Relaxed point defects in RuOsP4 (P2/m)

Each is one defect in a periodic cell, named by the atoms that it adds and removes. Nearby atoms may have rearranged, and its site needn't be the most stable one. Unless it was free, the lattice is the bulk crystal's, which may come from another functional.

One Ru vacancy (Os8P32Ru7, charge +2), loosely relaxed in r2SCAN+rVV10:
47
Lattice="-5.1033 5.8244 5.8889 5.1033 5.8244 -5.8889 -5.099 5.8244 -5.903" pbc="T T T"
Os -2.536 10.19 -8.833
Os -2.535 13.101 -8.834
P -0.808 8.724 -8.11
P -0.934 11.646 -8.015
P -3.449 7.107 -6.657
P 1.75 7.232 -6.611
P -3.399 10.149 -6.639
P -3.397 13.148 -6.641
Ru 0.004 8.715 -5.902
P -1.741 7.232 -5.193
P -1.734 10.154 -5.191
P -1.734 13.139 -5.191
P 3.455 7.106 -5.147
P 0.832 5.822 -3.702
P -4.286 8.72 -3.741
P 0.816 8.724 -3.693
P -4.287 11.647 -3.704
P -4.286 14.574 -3.741
P -4.24 5.823 -3.386
Os -2.545 4.355 -2.97
Os -2.545 7.291 -2.97
Os -2.551 10.181 -2.945
Os -2.551 13.113 -2.946
P -0.852 11.647 -2.512
P -0.809 2.894 -2.173
P -0.811 5.822 -2.213
P -5.912 8.744 -2.221
P -0.809 8.751 -2.173
P -5.928 11.646 -2.212
P -8.552 10.365 -0.769
P -3.358 4.328 -0.723
P -3.358 7.316 -0.723
P -3.354 10.236 -0.722
Ru 0.002 2.888 -0.005
Ru -5.096 5.822 -0.015
Ru 0 5.826 -0.007
Ru -5.099 8.753 -0.013
Ru 0.002 8.76 -0.005
Ru -5.099 11.647 -0.013
P -1.696 4.324 0.727
P -1.698 7.324 0.728
P -6.844 10.237 0.696
P -1.649 10.365 0.744
P -4.167 5.822 2.103
P -4.287 8.744 2.196
Os -2.56 4.365 2.92
Os -2.561 7.277 2.921

One Ru vacancy (Os8P32Ru7, charge +4), loosely relaxed in r2SCAN+rVV10:
47
Lattice="-5.1033 5.8244 5.8889 5.1033 5.8244 -5.8889 -5.099 5.8244 -5.903" pbc="T T T"
P -0.8 8.738 -8.11
P -0.973 11.647 -8.022
P -3.377 7.245 -6.657
P -3.403 10.164 -6.66
P -3.403 13.13 -6.661
P 1.736 7.244 -6.623
Ru 0.005 8.731 -5.901
P -1.728 7.244 -5.181
P -1.745 10.133 -5.209
P -1.745 13.159 -5.209
P 3.386 7.233 -5.146
P 0.822 5.823 -3.713
P -4.289 8.702 -3.74
P 0.809 8.737 -3.693
P -4.308 11.648 -3.7
P -4.287 14.593 -3.738
P -4.192 5.823 -3.144
Os -2.532 4.349 -2.957
Os 2.545 4.361 -2.958
Os -2.532 7.3 -2.958
Os 2.546 7.284 -2.958
Os -7.641 10.184 -2.954
Os -2.566 10.174 -2.957
Os -7.641 13.108 -2.953
Os -2.564 13.121 -2.958
P -0.903 11.647 -2.763
P -0.809 2.878 -2.177
P -0.79 5.824 -2.216
P -5.903 8.731 -2.22
P -0.808 8.769 -2.176
P -5.917 11.646 -2.2
P -8.48 10.225 -0.768
P -3.35 4.308 -0.705
P -3.349 7.335 -0.705
P -3.366 10.223 -0.733
Ru 0 2.849 -0.007
Ru -5.099 5.822 -0.012
Ru 0 5.823 -0.007
Ru -5.098 8.736 -0.012
Ru 0.002 8.797 -0.005
Ru -5.099 11.645 -0.012
P -1.693 4.339 0.747
P -1.693 7.307 0.747
P -6.831 10.223 0.708
P -1.717 10.238 0.744
P -4.123 5.822 2.111
P -4.294 8.732 2.196

One Ru vacancy (Os8P32Ru7, charge +3, atomic moments summing to 0.8 μB), loosely relaxed in r2SCAN+rVV10:
47
Lattice="-5.1033 5.8244 5.8889 5.1033 5.8244 -5.8889 -5.099 5.8244 -5.903" pbc="T T T"
Os -2.547 10.186 -8.843
Os -2.547 13.109 -8.843
P -0.804 8.731 -8.11
P -0.964 11.647 -8.017
P -3.415 7.142 -6.659
P 1.741 7.237 -6.615
P -3.406 10.149 -6.648
P -3.406 13.145 -6.648
Ru 0.004 8.721 -5.902
P -1.734 7.237 -5.189
P -1.741 10.142 -5.201
P -1.741 13.15 -5.201
P 3.422 7.138 -5.146
P 0.827 5.823 -3.706
P -4.288 8.711 -3.743
P 0.812 8.731 -3.694
P -4.296 11.648 -3.704
P -4.288 14.584 -3.743
P -4.211 5.823 -3.244
Os -2.538 4.351 -2.964
Os -2.538 7.296 -2.965
Os -2.557 10.177 -2.95
Os -2.557 13.119 -2.949
P -0.881 11.647 -2.642
P -0.806 2.886 -2.172
P -0.8 5.823 -2.212
P -5.908 8.739 -2.221
P -0.807 8.76 -2.173
P -5.922 11.647 -2.209
P -8.518 10.327 -0.77
P -3.351 4.314 -0.712
P -3.351 7.329 -0.712
P -3.362 10.231 -0.726
Ru 0.003 2.864 -0.005
Ru -5.097 5.821 -0.018
Ru 0 5.822 -0.007
Ru -5.1 8.746 -0.013
Ru 0.003 8.781 -0.005
Ru -5.1 11.645 -0.013
P -1.688 4.324 0.734
P -1.689 7.321 0.734
P -6.837 10.231 0.7
P -1.682 10.331 0.743
P -4.14 5.823 2.106
P -4.291 8.738 2.195
Os -2.549 4.362 2.929
Os -2.549 7.284 2.929

One Ru vacancy (Os8P32Ru7, charge +1, atomic moments summing to 0.7 μB), loosely relaxed in r2SCAN+rVV10:
47
Lattice="-5.1033 5.8244 5.8889 5.1033 5.8244 -5.8889 -5.099 5.8244 -5.903" pbc="T T T"
Os -2.532 10.198 -8.842
Os -2.532 13.095 -8.842
P -0.815 8.724 -8.11
P -0.895 11.647 -8.032
P -3.452 7.106 -6.645
P 1.748 7.235 -6.621
P -3.392 10.151 -6.642
P -3.392 13.144 -6.642
Ru 0.004 8.718 -5.902
P 3.46 7.106 -5.157
P -1.74 7.235 -5.181
P -1.731 10.165 -5.184
P -1.731 13.128 -5.184
P 0.835 5.822 -3.702
P -4.284 8.725 -3.732
P 0.822 8.724 -3.694
P -4.282 11.647 -3.704
P -4.284 14.569 -3.732
P -4.255 5.822 -3.5
Os -2.547 4.363 -2.964
Os -2.547 7.282 -2.964
Os -2.549 10.188 -2.95
Os -2.549 13.106 -2.95
P -0.84 11.647 -2.411
P -0.811 2.9 -2.181
P -0.814 5.822 -2.211
P -5.918 8.746 -2.221
P -0.811 8.745 -2.181
P -5.93 11.647 -2.213
P -8.555 10.365 -0.757
P -3.364 4.341 -0.73
P -3.364 7.304 -0.729
P -3.355 10.234 -0.732
Ru 0.002 2.9 -0.005
Ru -5.099 5.822 -0.012
Ru 0.002 5.823 -0.006
Ru 0.002 8.747 -0.005
Ru -5.099 8.751 -0.013
Ru -5.099 11.647 -0.013
P -1.703 4.327 0.729
P -1.703 7.319 0.729
P -6.843 10.234 0.708
P -1.644 10.364 0.733
P -4.201 5.823 2.119
P -4.281 8.746 2.196
Os -2.564 4.373 2.928
Os -2.564 7.271 2.928

One Os vacancy (Os7P32Ru8, charge +2), loosely relaxed in r2SCAN+rVV10:
47
Lattice="-5.1033 5.8244 5.8889 5.1033 5.8244 -5.8889 -5.099 5.8244 -5.903" pbc="T T T"
P -0.763 8.848 -8.171
P -0.801 11.711 -8.117
P -3.612 7.281 -6.723
P 1.758 7.282 -6.641
P -3.375 10.208 -6.62
P -3.379 13.106 -6.646
P -1.625 7.281 -6.148
Ru 0.03 8.777 -5.924
Ru -0.009 11.647 -5.884
Ru -5.103 11.661 -5.88
Ru -5.104 14.552 -5.881
P -1.755 13.105 -5.153
P 3.361 7.28 -5.137
P -1.73 10.137 -5.115
P 0.787 5.882 -3.676
P -4.199 6.072 -3.672
P -4.2 8.489 -3.673
P 0.788 8.682 -3.677
P -4.212 11.575 -3.725
P -4.212 14.633 -3.726
Os -2.541 4.423 -2.951
Os -2.555 13.103 -2.954
Os 2.54 4.392 -2.931
Os 2.536 7.282 -2.943
Os -2.541 10.136 -2.949
Os -7.608 13.107 -2.871
P -5.866 11.541 -2.281
P -0.869 2.975 -2.189
P -0.924 6.075 -2.208
P -0.924 8.484 -2.21
P -5.905 8.678 -2.229
P -0.869 11.584 -2.188
P -3.36 4.404 -0.775
P -3.36 10.157 -0.774
P -8.477 10.178 -0.732
P -3.444 7.28 -0.193
Ru -0.024 2.918 -0.003
Ru -5.112 8.738 0.004
Ru -5.072 11.61 -0.035
Ru -0.023 11.641 -0.002
P -1.74 4.371 0.745
P -1.741 10.191 0.747
P -6.832 10.249 0.772
P -1.575 7.281 0.862
P -4.295 5.779 2.258
P -4.295 8.787 2.258
Os -2.564 4.351 2.955

One Os vacancy (Os7P32Ru8, charge +4), relaxed in r2SCAN+rVV10:
47
Lattice="-5.1033 5.8244 5.8889 5.1033 5.8244 -5.8889 -5.099 5.8244 -5.903" pbc="T T T"
P -0.791 8.805 -8.161
P -0.814 11.687 -8.112
P -3.547 7.281 -6.728
P -3.368 13.106 -6.658
P 1.763 7.281 -6.637
P -3.362 10.19 -6.644
Ru 0.021 8.756 -5.914
Ru -5.084 11.643 -5.916
Ru -0.02 11.629 -5.885
Ru -5.084 14.569 -5.914
P -1.629 7.281 -5.842
P -1.761 13.106 -5.163
P 3.37 7.282 -5.142
P -1.738 10.144 -5.134
P -4.262 5.91 -3.7
P 0.815 5.862 -3.688
P -4.262 8.652 -3.699
P 0.817 8.699 -3.687
P -4.239 11.613 -3.726
P -4.238 14.597 -3.725
Os -2.551 4.456 -2.956
Os -2.551 10.106 -2.955
Os -2.551 13.105 -2.956
Os 2.55 4.374 -2.949
Os 2.55 7.279 -2.948
P -5.895 11.582 -2.273
P -0.864 2.949 -2.185
P -0.84 5.911 -2.212
P -5.918 8.699 -2.224
P -0.84 8.651 -2.211
P -0.863 11.613 -2.186
P -3.364 4.419 -0.778
P -3.364 10.143 -0.778
P -8.466 10.198 -0.754
P -3.473 7.281 -0.058
Ru -0.016 2.92 0.003
Ru -5.123 8.757 0.003
Ru -5.083 11.63 -0.027
Ru -0.017 11.643 0.003
P -1.739 4.373 0.731
P -1.739 10.19 0.731
P -1.552 7.281 0.817
P -6.841 10.243 0.755
P -4.312 8.806 2.25
P -4.31 5.757 2.25
Os -2.553 4.363 2.94
Os -2.553 7.282 2.94

One Os vacancy (Os7P32Ru8, charge -2), loosely relaxed in r2SCAN+rVV10:
47
Lattice="-5.1033 5.8244 5.8889 5.1033 5.8244 -5.8889 -5.099 5.8244 -5.903" pbc="T T T"
P -0.812 8.748 -8.123
P -0.801 11.688 -8.113
P -3.353 7.28 -6.667
P 1.73 7.281 -6.647
P -3.384 10.201 -6.641
P -3.374 13.104 -6.638
Ru 0.008 8.737 -5.925
Ru -0.006 11.649 -5.874
P -1.739 7.281 -5.223
P 3.376 7.279 -5.161
P -1.729 10.166 -5.154
P -1.728 13.105 -5.154
P 0.802 5.864 -3.687
P -4.195 6.092 -3.676
P -4.194 8.47 -3.677
P 0.802 8.702 -3.686
P -4.256 11.592 -3.704
P -4.257 14.617 -3.704
Os -2.552 4.405 -2.956
Os -2.55 10.157 -2.955
Os -2.551 13.104 -2.956
Os 2.551 4.391 -2.949
Os 2.55 7.284 -2.948
P -0.846 2.969 -2.208
P -0.908 6.092 -2.235
P -0.908 8.469 -2.234
P -5.903 8.702 -2.225
P -5.916 11.642 -2.235
P -0.845 11.592 -2.206
P -3.373 4.395 -0.757
P -8.486 10.183 -0.751
P -3.373 10.166 -0.757
P -3.362 7.28 -0.688
Ru 0.009 0.02 -0.015
Ru 0.008 2.89 -0.016
Ru -0.012 5.845 0.007
Ru -5.11 8.737 0.014
Ru -0.011 8.715 0.007
Ru -5.094 11.649 -0.037
P -1.718 4.359 0.73
P -6.831 10.22 0.735
P -1.718 10.201 0.729
P -1.749 7.28 0.757
P -4.289 5.819 2.213
P -4.289 8.748 2.212
Os -2.554 4.352 2.941
Os -2.553 7.284 2.941

One Os vacancy (Os7P32Ru8, charge +3, atomic moments summing to 0.8 μB), loosely relaxed in r2SCAN+rVV10:
47
Lattice="-5.1033 5.8244 5.8889 5.1033 5.8244 -5.8889 -5.099 5.8244 -5.903" pbc="T T T"
P -0.766 8.848 -8.174
P -0.809 11.706 -8.112
P -3.608 7.28 -6.717
P 1.76 7.281 -6.634
P -3.368 10.2 -6.627
P -3.375 13.104 -6.644
P -1.618 7.281 -6.166
Ru 0.03 8.776 -5.925
Ru -5.094 11.647 -5.895
Ru -0.013 11.641 -5.879
Ru -5.093 14.56 -5.894
P -1.757 13.106 -5.154
P 3.361 7.28 -5.137
P -1.732 10.128 -5.12
P 0.8 5.877 -3.684
P -4.222 6.039 -3.676
P -4.222 8.521 -3.676
P 0.8 8.689 -3.684
P -4.211 11.586 -3.728
P -4.211 14.623 -3.728
Os -2.544 4.443 -2.95
Os -2.544 10.117 -2.951
Os -2.556 13.104 -2.951
Os 2.544 4.387 -2.937
Os 2.54 7.284 -2.941
Os -7.621 13.107 -2.892
P -5.869 11.542 -2.285
P -0.875 2.97 -2.184
P -0.887 6.043 -2.215
P -0.887 8.519 -2.215
P -5.913 8.684 -2.223
P -0.875 11.59 -2.184
P -3.364 4.41 -0.775
P -3.364 10.153 -0.775
P -8.471 10.184 -0.738
P -3.463 7.281 -0.11
Ru -0.029 2.926 0.008
Ru -5.116 8.745 0.009
Ru -5.073 11.611 -0.036
Ru -0.029 11.634 0.008
P -1.745 4.373 0.742
P -1.745 10.187 0.742
P -6.835 10.259 0.769
P -1.558 7.28 0.853
P -4.304 5.768 2.265
P -4.303 8.798 2.265
Os -2.559 4.357 2.952

One Os vacancy (Os7P32Ru8, charge +1, atomic moments summing to 0.7 μB), loosely relaxed in r2SCAN+rVV10:
47
Lattice="-5.1033 5.8244 5.8889 5.1033 5.8244 -5.8889 -5.099 5.8244 -5.903" pbc="T T T"
Os -2.558 10.212 -8.827
Os -2.557 13.105 -8.834
P -0.759 8.839 -8.162
P -0.8 11.706 -8.097
P -3.622 7.281 -6.728
P 1.755 7.281 -6.629
P -3.382 10.213 -6.615
P -3.378 13.106 -6.628
P -1.64 7.281 -6.132
Ru 5.081 5.819 -5.881
Ru 0.027 8.772 -5.918
Ru -5.107 11.666 -5.874
Ru -0.007 11.651 -5.868
Ru -5.107 14.546 -5.874
P 3.36 7.281 -5.127
P -1.726 10.152 -5.115
P -1.738 13.106 -5.139
P 0.792 5.878 -3.668
P -4.2 6.072 -3.664
P -4.2 8.489 -3.664
P 0.792 8.684 -3.668
P -4.214 11.583 -3.722
P -4.215 14.627 -3.722
Os -2.541 4.42 -2.945
Os -2.541 10.141 -2.945
Os -7.661 10.175 -2.939
Os -7.597 13.105 -2.856
Os -2.553 13.105 -2.944
P -5.862 11.547 -2.274
P -0.857 2.977 -2.191
P -0.924 6.084 -2.209
P -0.925 8.477 -2.21
P -5.904 8.68 -2.209
P -0.857 11.585 -2.191
P -3.365 4.411 -0.759
P -3.365 10.152 -0.758
P -8.484 10.174 -0.726
P -3.395 7.281 -0.489
Ru -0.023 2.917 0.009
Ru -5.111 8.737 0.02
Ru -5.076 11.616 -0.029
P -1.741 4.378 0.752
P -1.664 7.281 0.825
P -6.829 10.235 0.774
P -1.742 10.184 0.753
P -4.284 5.798 2.244
P -4.284 8.764 2.243

One Os vacancy (Os7P32Ru8, charge -1, atomic moments summing to 0.7 μB), loosely relaxed in r2SCAN+rVV10:
47
Lattice="-5.1033 5.8244 5.8889 5.1033 5.8244 -5.8889 -5.099 5.8244 -5.903" pbc="T T T"
P -0.812 8.751 -8.123
P -0.8 11.686 -8.116
P -3.399 7.284 -6.687
P 1.731 7.281 -6.645
P -3.382 10.206 -6.644
P -3.377 13.108 -6.643
Ru 0.003 8.736 -5.912
Ru -0.002 11.652 -5.887
P -1.722 7.281 -5.278
P 3.378 7.284 -5.157
P -1.73 13.106 -5.156
P -1.732 10.174 -5.148
P 0.802 5.862 -3.684
P -4.19 6.071 -3.68
P -4.19 8.49 -3.68
P 0.803 8.695 -3.684
P -4.258 11.596 -3.705
P -4.258 14.614 -3.705
Os -2.551 4.396 -2.955
Os -2.551 10.165 -2.955
Os -2.551 13.105 -2.956
Os 2.551 4.385 -2.949
Os 2.55 7.276 -2.949
P -0.844 2.966 -2.206
P -0.912 6.071 -2.231
P -0.912 8.49 -2.231
P -5.905 8.695 -2.228
P -5.916 11.631 -2.235
P -0.844 11.596 -2.207
P -3.37 4.388 -0.763
P -8.485 10.186 -0.754
P -3.37 10.175 -0.763
P -3.38 7.281 -0.632
Ru 0.009 0.022 -0.014
Ru 0.009 2.898 -0.013
Ru -0.012 5.846 0.005
Ru -5.105 8.736 0.001
Ru -0.011 8.722 0.005
Ru -5.1 11.652 -0.024
P -1.72 4.361 0.732
P -6.835 10.213 0.741
P -1.72 10.206 0.732
P -1.703 7.284 0.777
P -4.289 5.806 2.212
P -4.29 8.751 2.212
Os -2.553 4.345 2.94
Os -2.553 7.278 2.94

One P vacancy (Os8P31Ru8, charge +1), loosely relaxed in r2SCAN+rVV10:
47
Lattice="-5.1033 5.8244 5.8889 5.1033 5.8244 -5.8889 -5.099 5.8244 -5.903" pbc="T T T"
P -0.789 8.802 -8.103
P -0.837 11.659 -8.091
P -3.614 7.283 -6.829
P 1.683 7.295 -6.634
P -3.359 10.19 -6.634
P -3.372 13.107 -6.648
Ru -5.084 5.835 -5.905
Ru -5.084 8.733 -5.906
Ru 0.086 8.846 -5.932
Ru -5.087 11.647 -5.904
Ru -5.092 14.576 -5.906
P 3.365 7.278 -5.153
P -1.711 10.112 -5.166
P -1.731 13.099 -5.159
P -4.286 5.825 -3.674
P 0.819 5.844 -3.714
P -4.284 8.739 -3.675
P 0.821 8.728 -3.715
P -4.266 11.647 -3.713
P -4.265 14.572 -3.718
Os -2.544 4.395 -2.961
Os -2.551 10.173 -2.953
Os -2.551 13.109 -2.965
Os 2.546 4.373 -2.946
Os 2.549 7.285 -2.95
Os -7.634 13.112 -2.898
Os -2.6 7.278 -2.847
P -0.84 2.926 -2.227
P -0.815 5.839 -2.207
P -5.938 8.735 -2.206
P -0.821 8.733 -2.206
P -5.896 11.599 -2.214
P -0.841 11.641 -2.226
P -3.395 7.285 -0.753
P -8.466 10.202 -0.751
P -3.371 4.366 -0.739
P -3.378 10.207 -0.748
Ru -5.114 5.845 -0.006
Ru -5.11 8.734 -0.006
Ru -5.037 11.542 -0.039
P -1.73 4.396 0.739
P -1.717 7.286 0.713
P -6.814 10.239 0.725
P -1.734 10.182 0.743
P -4.273 5.816 2.185
P -4.273 8.754 2.185
Os -2.554 4.375 2.944

One P vacancy (Os8P31Ru8, charge +3), loosely relaxed in r2SCAN+rVV10:
47
Lattice="-5.1033 5.8244 5.8889 5.1033 5.8244 -5.8889 -5.099 5.8244 -5.903" pbc="T T T"
Os -2.542 13.107 -8.851
P -0.796 8.797 -8.094
P -0.831 11.659 -8.101
P -3.63 7.285 -6.849
P -3.373 10.197 -6.652
P -3.373 13.109 -6.655
P 1.687 7.285 -6.65
Ru -5.089 5.84 -5.912
Ru -5.089 8.729 -5.912
Ru 0.056 8.823 -5.911
Ru -5.092 11.647 -5.89
Ru -5.092 14.571 -5.891
P 3.366 7.284 -5.151
P -1.715 10.219 -5.194
P -1.747 13.11 -5.156
P -4.296 5.844 -3.687
P 0.832 5.85 -3.704
P -4.295 8.724 -3.686
P 0.832 8.716 -3.705
P -4.268 11.632 -3.704
P -4.269 14.586 -3.704
Os -2.54 4.452 -2.989
Os -2.539 10.117 -2.99
Os -2.553 13.109 -2.957
Os 2.544 4.37 -2.95
Os -7.631 13.107 -2.892
Os -2.574 7.284 -2.82
P -0.839 2.944 -2.233
P -0.789 5.857 -2.196
P -5.934 8.731 -2.212
P -0.789 8.712 -2.196
P -5.899 11.593 -2.206
P -0.838 11.625 -2.234
P -8.476 10.196 -0.763
P -3.403 4.361 -0.737
P -3.377 7.285 -0.706
P -3.401 10.209 -0.738
Ru -5.105 5.849 -0.008
Ru -5.104 8.723 -0.007
Ru -5.046 11.57 -0.023
P -1.725 4.396 0.733
P -1.706 7.285 0.743
P -6.819 10.175 0.696
P -1.725 10.172 0.734
P -4.268 5.811 2.187
P -4.269 8.754 2.187
Os -2.558 4.369 2.939

One P vacancy (Os8P31Ru8, charge -1), loosely relaxed in r2SCAN+rVV10:
47
Lattice="-5.1033 5.8244 5.8889 5.1033 5.8244 -5.8889 -5.099 5.8244 -5.903" pbc="T T T"
Os -2.515 10.193 -8.848
Os -2.516 13.102 -8.849
P -0.793 8.733 -8.118
P -1.033 11.647 -7.916
P -3.368 7.283 -6.656
P 1.717 7.278 -6.649
P -3.385 10.177 -6.622
P -3.384 13.124 -6.622
Ru 0.008 8.735 -5.907
Ru -0.01 11.646 -5.915
Ru -5.091 11.651 -5.903
P 3.379 7.29 -5.181
P -1.731 7.247 -5.136
P -1.724 10.161 -5.141
P -1.722 13.133 -5.141
P 0.827 5.823 -3.692
P -4.266 8.575 -3.701
P 0.817 8.744 -3.693
P -4.278 11.649 -3.702
P -4.266 14.724 -3.702
Os -2.482 4.337 -2.938
Os -2.483 7.314 -2.936
Os -2.546 10.216 -2.947
Os -2.546 13.083 -2.947
P -0.846 2.941 -2.218
P -0.819 5.825 -2.224
P -5.896 8.736 -2.228
P -0.846 8.709 -2.218
P -5.915 11.647 -2.224
P -0.844 11.649 -2.182
P -3.363 4.361 -0.777
P -3.363 7.284 -0.775
P -8.472 10.193 -0.767
P -3.386 10.192 -0.76
Ru -0.026 11.651 -0.075
Ru 0 2.893 -0.019
Ru -5.094 8.734 -0.017
Ru 0.001 8.76 -0.019
Ru -5.099 11.647 -0.014
P -1.718 4.368 0.727
P -1.718 7.284 0.727
P -1.724 10.187 0.708
P -6.834 10.223 0.752
P -4.281 5.822 2.234
P -4.285 8.726 2.197
Os -2.543 4.355 2.935
Os -2.543 7.288 2.934

One P vacancy (Os8P31Ru8, charge -3), loosely relaxed in r2SCAN+rVV10:
47
Lattice="-5.1033 5.8244 5.8889 5.1033 5.8244 -5.8889 -5.099 5.8244 -5.903" pbc="T T T"
P -0.585 11.647 -8.451
P -0.824 8.769 -8.106
P -3.389 7.276 -6.632
P 1.709 7.281 -6.641
P -3.374 10.206 -6.641
P -3.373 13.096 -6.639
Ru -0.005 5.823 -5.891
Ru -0.005 8.736 -5.894
Ru -5.106 11.653 -5.885
P 3.357 7.286 -5.155
P -1.717 10.207 -5.158
P -1.716 13.086 -5.156
P -1.737 7.253 -5.125
P 0.81 5.822 -3.665
P -4.275 8.602 -3.673
P 0.826 8.729 -3.681
P -4.293 11.648 -3.687
P -4.278 14.697 -3.675
Os 2.534 4.358 -2.951
Os -2.486 4.336 -2.92
Os -2.484 7.314 -2.918
Os 2.534 7.285 -2.948
Os -2.548 10.233 -2.939
Os -2.552 13.068 -2.938
P -0.855 2.926 -2.212
P -0.826 5.824 -2.207
P -5.926 8.699 -2.216
P -0.854 8.724 -2.214
P -5.928 11.647 -2.21
P -0.83 11.651 -2.182
P -3.374 4.375 -0.761
P -3.375 7.27 -0.76
P -3.396 10.189 -0.753
P -8.492 10.201 -0.746
Ru -0.003 2.896 0.004
Ru -5.068 5.822 -0.004
Ru -5.109 8.733 -0.003
Ru -0.005 8.757 0.002
Ru -0.06 11.65 -0.039
P -1.726 4.366 0.746
P -1.728 7.287 0.749
P -1.747 10.191 0.732
P -6.84 10.217 0.763
P -4.294 5.822 2.208
P -4.278 8.741 2.209
Os -2.56 4.377 2.949
Os -2.563 7.267 2.953

One interstitial Ru atom (Os8P32Ru9, charge +2), loosely relaxed in r2SCAN+rVV10:
49
Lattice="-5.1033 5.8244 5.8889 5.1033 5.8244 -5.8889 -5.099 5.8244 -5.903" pbc="T T T"
P -0.84 8.736 -8.108
P -0.833 11.653 -8.127
P -3.55 7.322 -6.824
P -3.549 10.153 -6.824
P 1.721 7.273 -6.652
P -3.394 13.084 -6.656
Ru 0.033 8.736 -5.901
P 3.331 7.255 -5.157
Ru -2.722 8.734 -5.22
P -1.76 13.126 -5.169
P -1.401 7.075 -4.916
P -1.415 10.404 -4.925
P -4.296 5.82 -3.717
P 0.822 5.797 -3.684
P 0.833 8.737 -3.683
P -4.297 11.654 -3.716
P -4.303 14.56 -3.707
P -4.37 8.737 -3.623
Os -2.581 4.37 -2.965
Os 2.528 4.362 -2.989
Os 2.525 7.265 -2.952
Os -2.58 13.102 -2.965
Os -2.539 7.274 -2.922
Os -2.541 10.2 -2.922
P -0.875 2.912 -2.242
P -0.844 5.789 -2.191
P -6.018 8.736 -2.158
P -0.8 8.739 -2.178
P -5.937 11.644 -2.237
P -0.844 11.682 -2.193
P -3.382 4.378 -0.762
P -8.497 10.216 -0.767
P -3.363 7.318 -0.729
P -3.363 10.156 -0.729
Ru -0.153 2.912 -0.038
Ru -0.023 5.825 -0.023
Ru -5.082 5.87 -0.032
Ru -5.146 8.737 -0.01
Ru 0.01 8.737 -0.014
Ru -5.08 11.604 -0.032
Ru -0.024 11.649 -0.024
P -1.772 4.395 0.732
P -1.711 7.295 0.724
P -6.862 10.177 0.719
P -1.711 10.179 0.724
P -4.282 5.851 2.203
P -4.303 8.737 2.157
Os -2.578 4.384 2.937
Os -2.577 7.287 2.899

One interstitial Ru atom (Os8P32Ru9, charge +4), loosely relaxed in r2SCAN+rVV10:
49
Lattice="-5.1033 5.8244 5.8889 5.1033 5.8244 -5.8889 -5.099 5.8244 -5.903" pbc="T T T"
P -0.832 8.735 -8.127
P -0.827 11.668 -8.124
P -3.535 7.214 -6.825
P -3.534 10.263 -6.824
P 1.705 7.27 -6.664
P -3.393 13.104 -6.666
Ru -0.018 8.736 -5.913
P 3.326 7.259 -5.178
Ru -2.814 8.737 -5.24
P -1.757 13.125 -5.171
P -1.413 7.081 -4.923
P -1.413 10.393 -4.923
P -4.299 5.808 -3.711
P 0.829 5.797 -3.697
P 0.827 8.736 -3.694
P -4.298 11.666 -3.71
P -4.296 14.561 -3.715
P -4.308 8.737 -3.495
Os -2.582 4.377 -2.969
Os 2.545 4.378 -2.971
Os 2.523 7.275 -2.963
Os -2.582 13.099 -2.968
Os -2.528 7.282 -2.939
Os -2.527 10.191 -2.939
P -0.893 2.913 -2.219
P -0.836 5.783 -2.202
P -6.032 8.736 -2.16
P -0.796 8.737 -2.165
P -5.93 11.627 -2.236
P -0.837 11.691 -2.203
P -3.398 4.379 -0.775
P -8.496 10.198 -0.778
P -3.36 7.302 -0.72
P -3.359 10.171 -0.72
Ru -0.134 2.914 -0.051
Ru -0.02 5.822 -0.025
Ru -5.088 5.867 -0.035
Ru -5.132 8.737 -0.001
Ru 0.007 8.739 -0.013
Ru -5.088 11.607 -0.035
Ru -0.021 11.657 -0.027
P -1.776 4.394 0.71
P -1.713 7.299 0.728
P -6.86 10.173 0.717
P -1.714 10.178 0.729
P -4.274 5.85 2.192
P -4.305 8.736 2.206
Os -2.58 4.37 2.925
Os -2.558 7.267 2.917

One interstitial Ru atom (Os8P32Ru9, charge -2), loosely relaxed in r2SCAN+rVV10:
49
Lattice="-5.1033 5.8244 5.8889 5.1033 5.8244 -5.8889 -5.099 5.8244 -5.903" pbc="T T T"
P -0.83 8.736 -8.1
P -0.808 11.665 -8.128
P -3.344 7.139 -6.673
P -3.344 10.338 -6.673
P -3.399 13.103 -6.652
P 1.694 7.295 -6.63
Ru 0.027 8.739 -5.923
P -1.706 6.863 -5.2
P 3.353 7.268 -5.165
Ru -2.726 8.738 -5.172
P -1.708 10.614 -5.201
P -1.744 13.142 -5.149
P -4.304 5.802 -3.722
P 0.835 5.806 -3.698
P 0.816 8.735 -3.721
P -4.305 11.669 -3.723
P -4.298 14.559 -3.712
P -4.384 8.736 -3.633
Os -2.569 4.347 -2.958
Os 2.557 4.373 -2.963
Os -2.568 13.121 -2.958
Os -2.558 7.233 -2.928
Os 2.536 7.276 -2.942
Os -2.559 10.24 -2.927
P -0.846 2.911 -2.171
P -0.852 5.817 -2.203
P -0.82 8.736 -2.238
P -5.912 11.63 -2.24
P -0.851 11.654 -2.201
P -6.007 8.735 -2.13
P -3.343 7.344 -0.757
P -3.343 10.133 -0.756
P -8.502 10.198 -0.762
P -3.409 4.359 -0.741
Ru -0.155 2.914 0.038
Ru -5.009 5.914 -0.032
Ru -0.061 5.905 -0.023
Ru -5.154 8.739 0.026
Ru -0.005 8.739 -0.019
Ru -5.009 11.565 -0.034
Ru -0.06 11.572 -0.02
P -1.751 4.384 0.725
P -1.73 7.311 0.735
P -6.847 10.16 0.74
P -1.73 10.165 0.735
P -4.267 5.84 2.192
P -4.284 8.735 2.225
Os -2.568 4.368 2.948
Os -2.546 7.273 2.926
